Relaxed crystal structures

FeAlSi (P4/nmm), relaxed in r2SCAN:
{"group": "P4/nmm", "origin": 2, "cell": {"a": 3.864, "c": 5.373}, "sites": [["Al", "2c", 0.25, 0.25, 0.2909], ["Fe", "2a", 0.75, 0.25, 0], ["Si", "2c", 0.25, 0.25, 0.7599]]}

FeBeSi (P4/nmm), relaxed in r2SCAN:
{"group": "P4/nmm", "origin": 2, "cell": {"a": 3.499, "c": 5.577}, "sites": [["Be", "2c", 0.25, 0.25, 0.2928], ["Fe", "2a", 0.75, 0.25, 0], ["Si", "2c", 0.25, 0.25, 0.6948]]}

FeGeSi (P4/nmm), relaxed in r2SCAN:
{"group": "P4/nmm", "origin": 2, "cell": {"a": 3.944, "c": 5.189}, "sites": [["Ge", "2c", 0.25, 0.25, 0.2859], ["Fe", "2a", 0.75, 0.25, 0], ["Si", "2c", 0.25, 0.25, 0.7496]]}

ZrFeSi (P4/nmm), relaxed in r2SCAN:
{"group": "P4/nmm", "origin": 2, "cell": {"a": 3.706, "c": 6.826}, "sites": [["Zr", "2c", 0.25, 0.25, 0.3484], ["Fe", "2a", 0.75, 0.25, 0], ["Si", "2c", 0.25, 0.25, 0.7635]]}

FeSiP (P4/nmm), relaxed in r2SCAN:
{"group": "P4/nmm", "origin": 2, "cell": {"a": 3.909, "c": 4.899}, "sites": [["P", "2c", 0.25, 0.25, 0.2605], ["Fe", "2a", 0.75, 0.25, 0], ["Si", "2c", 0.25, 0.25, 0.7247]]}

FeAlSi (P4/nmm), relaxed in r2SCAN:
{"group": "P4/nmm", "origin": 2, "cell": {"a": 3.355, "c": 6.971}, "sites": [["Fe", "2c", 0.25, 0.25, 0.2293], ["Si", "2a", 0.75, 0.25, 0], ["Al", "2c", 0.25, 0.25, 0.6095]]}

FeAlGe (P4/nmm), relaxed in r2SCAN:
{"group": "P4/nmm", "origin": 2, "cell": {"a": 3.958, "c": 5.565}, "sites": [["Al", "2c", 0.25, 0.25, 0.2796], ["Fe", "2a", 0.75, 0.25, 0], ["Ge", "2c", 0.25, 0.25, 0.7343]]}

FeAlSi (Cmce), relaxed in r2SCAN:
{"group": "Cmce", "cell": {"a": 10.097, "b": 8.064, "c": 8.018}, "sites": [["Fe", "8d", 0.2073, 0, 0], ["Fe", "8f", 0, 0.1836, 0.1845], ["Al", "16g", 0.1293, 0.2189, 0.447], ["Si", "16g", 0.1258, 0.0499, 0.726]]}
